Relaxed structures: KIrS2

In KIrS2, every K atom was replaced by Na or Rb. Each began in the structure of KIrS2, and the atoms and the lattice relaxed within its symmetry.

KIrS2 (R-3m), relaxed in r2SCAN+D3(BJ)-ATM (our DFT code):
{"group": "R-3m", "cell": {"a": 3.697, "c": 19.958}, "sites": [["Ir", "3b", 0, 0, 0.5], ["K", "3a", 0, 0, 0], ["S", "6c", 0, 0, 0.2227]]}

KIrS2 (R-3m), relaxed in optB88-vdW (CP2K):
{"group": "R-3m", "cell": {"a": 3.74, "c": 19.911}, "sites": [["Ir", "3b", 0, 0, 0.5], ["K", "3a", 0, 0, 0], ["S", "6c", 0, 0, 0.2233]]}

NaIrS2 (R-3m), relaxed in r2SCAN+D3(BJ)-ATM (our DFT code):
{"group": "R-3m", "cell": {"a": 3.636, "c": 18.305}, "sites": [["Ir", "3b", 0, 0, 0.5], ["Na", "3a", 0, 0, 0], ["S", "6c", 0, 0, 0.2301]]}

NaIrS2 (R-3m), relaxed in optB88-vdW (CP2K):
{"group": "R-3m", "cell": {"a": 3.677, "c": 18.531}, "sites": [["Ir", "3b", 0, 0, 0.5], ["Na", "3a", 0, 0, 0], ["S", "6c", 0, 0, 0.2299]]}

RbIrS2 (R-3m), relaxed in r2SCAN+D3(BJ)-ATM (our DFT code):
{"group": "R-3m", "cell": {"a": 3.717, "c": 20.872}, "sites": [["Ir", "3b", 0, 0, 0.5], ["Rb", "3a", 0, 0, 0], ["S", "6c", 0, 0, 0.2196]]}

RbIrS2 (R-3m), relaxed in optB88-vdW (CP2K):
{"group": "R-3m", "cell": {"a": 3.767, "c": 20.842}, "sites": [["Ir", "3b", 0, 0, 0.5], ["Rb", "3a", 0, 0, 0], ["S", "6c", 0, 0, 0.22]]}

RbIrS2 (R-3m), held on the lattice of KIrS2, relaxed in r2SCAN (our DFT code):
{"group": "R-3m", "cell": {"a": 3.708, "c": 20.117}, "sites": [["Ir", "3b", 0, 0, 0.5], ["Rb", "3a", 0, 0, 0], ["S", "6c", 0, 0, 0.2207]]}

RbIrS2 (R-3m), held on the lattice of KIrS2, relaxed in PBEsol (our DFT code):
{"group": "R-3m", "cell": {"a": 3.701, "c": 19.693}, "sites": [["Ir", "3b", 0, 0, 0.5], ["Rb", "3a", 0, 0, 0], ["S", "6c", 0, 0, 0.2203]]}

RbIrS2 (R-3m), held on the lattice of KIrS2, relaxed in r2SCAN+D3(BJ)-ATM (our DFT code):
{"group": "R-3m", "cell": {"a": 3.697, "c": 19.954}, "sites": [["Ir", "3b", 0, 0, 0.5], ["Rb", "3a", 0, 0, 0], ["S", "6c", 0, 0, 0.2211]]}

RbIrS2 (R-3m), held on the lattice of KIrS2, relaxed in optB88-vdW (CP2K):
{"group": "R-3m", "cell": {"a": 3.74, "c": 19.909}, "sites": [["Ir", "3b", 0, 0, 0.5], ["Rb", "3a", 0, 0, 0], ["S", "6c", 0, 0, 0.2215]]}
